Relaxed crystal structures

Ru8Ga4Sn9 (C2/c), relaxed in r2SCAN:
{"group": "C2/c", "cell": {"a": 19.088, "b": 6.164, "c": 15.505, "beta": 125.83}, "sites": [["Ru", "8f", 0.9045, 0.0109, 0.2367], ["Ru", "8f", 0.6608, -0.0038, 0.8672], ["Ru", "8f", 0.4162, 0.0028, 0.4968], ["Ru", "8f", 0.1492, 0.0032, 0.0981], ["Sn", "4e", 0, 0.3514, 0.25], ["Ga", "8f", 0.8261, 0.1962, 0.022], ["Sn", "8f", 0.7126, 0.2421, 0.7693], ["Ga", "8f", 0.517, 0.3175, 0.5674], ["Sn", "8f", 0.4054, 0.1542, 0.3339], ["Sn", "8f", 0.241, 0.3511, 0.0845], ["Sn", "8f", 0.067, 0.1661, 0.8908]]}

Os8Ga4Sn3Ge6 (C2/c), relaxed in r2SCAN:
{"group": "C2/c", "cell": {"a": 18.553, "b": 5.981, "c": 14.929, "beta": 126.16}, "sites": [["Os", "8f", 0.9059, -0.0125, 0.2343], ["Os", "8f", 0.6631, -0.0183, 0.8684], ["Os", "8f", 0.4094, -0.0064, 0.4885], ["Os", "8f", 0.1458, 0.0004, 0.0944], ["Sn", "4e", 0, 0.3555, 0.25], ["Ga", "8f", 0.8259, 0.1752, 0.0303], ["Sn", "8f", 0.7136, 0.2455, 0.7684], ["Ga", "8f", 0.5118, 0.3228, 0.567], ["Ge", "8f", 0.4063, 0.1517, 0.3339], ["Ge", "8f", 0.2408, 0.3507, 0.0802], ["Ge", "8f", 0.0639, 0.1723, 0.893]]}

Lu5BiPtSn5O21 (P-3m1), relaxed in r2SCAN:
{"group": "P-3m1", "cell": {"a": 7.327, "c": 17.715}, "sites": [["Lu", "1b", 0, 0, 0.5], ["Bi", "2d", "1/3", "2/3", 0.8308], ["Lu", "6i", 0.1659, -0.1659, 0.6642], ["Lu", "3e", 0.5, 0, 0], ["Sn", "1a", 0, 0, 0], ["Pt", "2d", "1/3", "2/3", 0.335], ["Sn", "6i", 0.1674, -0.1674, 0.1692], ["Sn", "3f", 0.5, 0, 0.5], ["O", "2c", 0, 0, 0.3763], ["O", "2d", "1/3", "2/3", 0.7003], ["O", "2d", "1/3", "2/3", 0.9643], ["O", "6i", 0.8619, -0.8619, 0.2015], ["O", "6i", 0.1904, -0.1904, 0.5303], ["O", "6i", 0.5267, -0.5267, 0.863], ["O", "6i", 0.1419, -0.1419, 0.0549], ["O", "6i", 0.4755, -0.4755, 0.3857], ["O", "6i", 0.8083, -0.8083, 0.716]]}

Lu10Bi2Pt2Sn7Ge3O42 (P-3m1), relaxed in r2SCAN:
{"group": "P-3m1", "cell": {"a": 7.245, "c": 17.513}, "sites": [["Lu", "1b", 0, 0, 0.5], ["Bi", "2d", "1/3", "2/3", 0.8281], ["Lu", "6i", 0.1679, -0.1679, 0.6572], ["Lu", "3e", 0.5, 0, 0], ["Sn", "1a", 0, 0, 0], ["Pt", "2d", "1/3", "2/3", 0.3442], ["Sn", "6i", 0.1675, -0.1675, 0.173], ["Ge", "3f", 0.5, 0, 0.5], ["O", "2c", 0, 0, 0.3785], ["O", "2d", "1/3", "2/3", 0.6971], ["O", "2d", "1/3", "2/3", 0.9632], ["O", "6i", 0.8616, -0.8616, 0.2065], ["O", "6i", 0.1984, -0.1984, 0.5216], ["O", "6i", 0.5263, -0.5263, 0.8606], ["O", "6i", 0.142, -0.142, 0.0566], ["O", "6i", 0.4785, -0.4785, 0.3948], ["O", "6i", 0.8066, -0.8066, 0.7102]]}

Ce2Lu10Pt3Al2Sn7O42 (P-3m1), relaxed in r2SCAN:
{"group": "P-3m1", "cell": {"a": 7.197, "c": 17.727}, "sites": [["Lu", "1b", 0, 0, 0.5], ["Ce", "2d", "1/3", "2/3", 0.8302], ["Lu", "6i", 0.1673, -0.1673, 0.6598], ["Lu", "3e", 0.5, 0, 0], ["Sn", "1a", 0, 0, 0], ["Al", "2d", "1/3", "2/3", 0.3371], ["Sn", "6i", 0.1692, -0.1692, 0.1719], ["Pt", "3f", 0.5, 0, 0.5], ["O", "2c", 0, 0, 0.3756], ["O", "2d", "1/3", "2/3", 0.708], ["O", "2d", "1/3", "2/3", 0.9581], ["O", "6i", 0.8566, -0.8566, 0.2], ["O", "6i", 0.1882, -0.1882, 0.5298], ["O", "6i", 0.5219, -0.5219, 0.865], ["O", "6i", 0.1437, -0.1437, 0.0554], ["O", "6i", 0.4743, -0.4743, 0.3875], ["O", "6i", 0.7999, -0.7999, 0.7175]]}

Ce2Dy6Lu4Pt3Al2Sn7O42 (P-3m1), relaxed in r2SCAN:
{"group": "P-3m1", "cell": {"a": 7.232, "c": 17.781}, "sites": [["Lu", "1b", 0, 0, 0.5], ["Ce", "2d", "1/3", "2/3", 0.832], ["Dy", "6i", 0.1672, -0.1672, 0.6605], ["Lu", "3e", 0.5, 0, 0], ["Sn", "1a", 0, 0, 0], ["Al", "2d", "1/3", "2/3", 0.3367], ["Sn", "6i", 0.1692, -0.1692, 0.1709], ["Pt", "3f", 0.5, 0, 0.5], ["O", "2c", 0, 0, 0.3772], ["O", "2d", "1/3", "2/3", 0.7113], ["O", "2d", "1/3", "2/3", 0.959], ["O", "6i", 0.857, -0.857, 0.198], ["O", "6i", 0.1884, -0.1884, 0.5285], ["O", "6i", 0.5221, -0.5221, 0.8656], ["O", "6i", 0.1438, -0.1438, 0.0549], ["O", "6i", 0.4733, -0.4733, 0.3877], ["O", "6i", 0.7994, -0.7994, 0.7186]]}

SmEr9Bi2Pt2Sn7Ge3O42 (P-3m1), relaxed in r2SCAN:
{"group": "P-3m1", "cell": {"a": 7.272, "c": 17.591}, "sites": [["Sm", "1b", 0, 0, 0.5], ["Bi", "2d", "1/3", "2/3", 0.8292], ["Er", "6i", 0.1683, -0.1683, 0.659], ["Er", "3e", 0.5, 0, 0], ["Sn", "1a", 0, 0, 0], ["Pt", "2d", "1/3", "2/3", 0.3437], ["Sn", "6i", 0.1676, -0.1676, 0.1724], ["Ge", "3f", 0.5, 0, 0.5], ["O", "2c", 0, 0, 0.3732], ["O", "2d", "1/3", "2/3", 0.6993], ["O", "2d", "1/3", "2/3", 0.9628], ["O", "6i", 0.8618, -0.8618, 0.2052], ["O", "6i", 0.2001, -0.2001, 0.5223], ["O", "6i", 0.5266, -0.5266, 0.8608], ["O", "6i", 0.1418, -0.1418, 0.0565], ["O", "6i", 0.478, -0.478, 0.3949], ["O", "6i", 0.8058, -0.8058, 0.7113]]}

SmEr9Bi2Pt2Sn7Ge2SiO42 (C2/m), relaxed in r2SCAN:
{"group": "C2/m", "cell": {"a": 12.567, "b": 7.256, "c": 17.551, "beta": 89.96}, "sites": [["Sm", "2c", 0, 0, 0.5], ["Bi", "4i", 0.3344, 0, 0.8287], ["Er", "4i", 0.1686, 0, 0.6587], ["Er", "8j", 0.9175, 0.255, 0.657], ["Er", "2b", 0, 0.5, 0], ["Er", "4e", 0.25, 0.25, 0], ["Sn", "2a", 0, 0, 0], ["Pt", "4i", 0.3328, 0, 0.3455], ["Sn", "4i", 0.1674, 0, 0.1732], ["Sn", "8j", 0.916, 0.2513, 0.1731], ["Si", "2d", 0, 0.5, 0.5], ["Ge", "4f", 0.25, 0.25, 0.5], ["O", "4i", -0.0002, 0, 0.3735], ["O", "4i", 0.3342, 0, 0.6986], ["O", "4i", 0.3335, 0, 0.9625], ["O", "4i", 0.8617, 0, 0.2066], ["O", "8j", 0.5688, 0.2924, 0.206], ["O", "4i", 0.1975, 0, 0.5213], ["O", "8j", 0.9024, 0.3095, 0.5207], ["O", "4i", 0.5267, 0, 0.8603], ["O", "8j", 0.7368, 0.7896, 0.8604], ["O", "4i", 0.1419, 0, 0.0568], ["O", "8j", 0.9291, 0.2127, 0.0568], ["O", "4i", 0.4767, 0, 0.4002], ["O", "8j", 0.759, 0.7178, 0.3954], ["O", "4i", 0.8052, 0, 0.7107], ["O", "8j", 0.5966, 0.2075, 0.7098]]}

Er10Bi2Pt2Sn7Ge3O42 (C2/m), relaxed in r2SCAN:
{"group": "C2/m", "cell": {"a": 12.532, "b": 7.215, "c": 17.751, "beta": 89.88}, "sites": [["Er", "2c", 0, 0, 0.5], ["Bi", "4i", 0.3337, 0, 0.8317], ["Er", "4i", 0.1669, 0, 0.664], ["Er", "8j", 0.9143, 0.2471, 0.6638], ["Er", "2b", 0, 0.5, 0], ["Er", "4e", 0.25, 0.25, 0], ["Ge", "2a", 0, 0, 0], ["Ge", "4i", 0.3333, 0, 0.3354], ["Sn", "4i", 0.1661, 0, 0.1677], ["Sn", "8j", 0.9164, 0.2501, 0.1679], ["Sn", "2d", 0, 0.5, 0.5], ["Pt", "4f", 0.25, 0.25, 0.5], ["O", "4i", -0.0008, 0, 0.3751], ["O", "4i", 0.3339, 0, 0.7008], ["O", "4i", 0.3335, 0, 0.9638], ["O", "4i", 0.8602, 0, 0.2031], ["O", "8j", 0.5692, 0.2912, 0.2036], ["O", "4i", 0.1906, 0, 0.5319], ["O", "8j", 0.9035, 0.28, 0.5318], ["O", "4i", 0.527, 0, 0.8675], ["O", "8j", 0.7367, 0.791, 0.8674], ["O", "4i", 0.131, 0, 0.0545], ["O", "8j", 0.9344, 0.1969, 0.0546], ["O", "4i", 0.4655, 0, 0.3885], ["O", "8j", 0.7655, 0.7038, 0.3882], ["O", "4i", 0.799, 0, 0.7181], ["O", "8j", 0.6032, 0.1968, 0.7191]]}

SmTm9Bi2Pt2Sn7Ge2SiO42 (C2/m), relaxed in r2SCAN:
{"group": "C2/m", "cell": {"a": 12.539, "b": 7.241, "c": 17.506, "beta": 89.96}, "sites": [["Sm", "2c", 0, 0, 0.5], ["Bi", "4i", 0.3344, 0, 0.8287], ["Tm", "4i", 0.1687, 0, 0.6586], ["Tm", "8j", 0.9176, 0.2551, 0.6569], ["Tm", "2b", 0, 0.5, 0], ["Tm", "4e", 0.25, 0.25, 0], ["Sn", "2a", 0, 0, 0], ["Pt", "4i", 0.3328, 0, 0.3456], ["Sn", "4i", 0.1674, 0, 0.1732], ["Sn", "8j", 0.916, 0.2513, 0.1732], ["Si", "2d", 0, 0.5, 0.5], ["Ge", "4f", 0.25, 0.25, 0.5], ["O", "4i", -0.0002, 0, 0.373], ["O", "4i", 0.3343, 0, 0.6979], ["O", "4i", 0.3335, 0, 0.9632], ["O", "4i", 0.8614, 0, 0.2071], ["O", "8j", 0.5689, 0.2921, 0.2065], ["O", "4i", 0.1975, 0, 0.5216], ["O", "8j", 0.9024, 0.3094, 0.5208], ["O", "4i", 0.5265, 0, 0.8607], ["O", "8j", 0.7369, 0.7892, 0.8608], ["O", "4i", 0.1422, 0, 0.0566], ["O", "8j", 0.9289, 0.2132, 0.0567], ["O", "4i", 0.4771, 0, 0.4], ["O", "8j", 0.7587, 0.7184, 0.3952], ["O", "4i", 0.8055, 0, 0.7105], ["O", "8j", 0.5964, 0.208, 0.7095]]}
